Relaxed crystal structures

PtGeSe (R3), relaxed in r2SCAN+rVV10:
{"group": "R3", "cell": {"a": 8.543, "c": 10.458}, "sites": [["Pt", "3a", 0, 0, 0.008], ["Pt", "9b", 0.1547, 0.828, 0.336], ["Ge", "3a", 0, 0, 0.3804], ["Ge", "9b", 0.757, 0.0078, 0.1305], ["Se", "3a", 0, 0, 0.6162], ["Se", "9b", 0.9133, 0.3222, 0.208]]}

Ge3Ir2Se3 (R-3), relaxed in r2SCAN+rVV10:
{"group": "R-3", "cell": {"a": 12.144, "c": 7.448}, "sites": [["Ir", "3b", 0, 0, 0.5], ["Ir", "9d", 0.5, 0, 0.5], ["Se", "18f", 0.166, 0.9805, 0.3292], ["Ge", "18f", 0.0602, 0.7903, 0.1205]]}

Pt2GeSiSe2 (R3), relaxed in r2SCAN+rVV10:
{"group": "R3", "cell": {"a": 8.478, "c": 20.769}, "sites": [["Pt", "3a", 0, 0, 0.004], ["Pt", "3a", 0, 0, 0.5069], ["Pt", "9b", 0.8517, 0.1793, 0.1694], ["Pt", "9b", 0.8517, 0.1703, 0.6662], ["Ge", "3a", 0, 0, 0.1922], ["Si", "3a", 0, 0, 0.6889], ["Ge", "9b", 0.2417, 0.9898, 0.0656], ["Si", "9b", 0.2389, 0.9891, 0.5657], ["Se", "3a", 0, 0, 0.3094], ["Se", "3a", 0, 0, 0.805], ["Se", "9b", 0.0833, 0.6748, 0.1042], ["Se", "9b", 0.0894, 0.6824, 0.603]]}

GeSe (P63mc), relaxed in r2SCAN+rVV10:
{"group": "P6_3mc", "cell": {"a": 3.753, "c": 15.551}, "sites": [["Se", "2b", "1/3", "2/3", 0], ["Ge", "2b", "1/3", "2/3", 0.5861], ["Ge", "2a", 0, 0, 0.2108], ["Se", "2b", "1/3", "2/3", 0.2968]]}
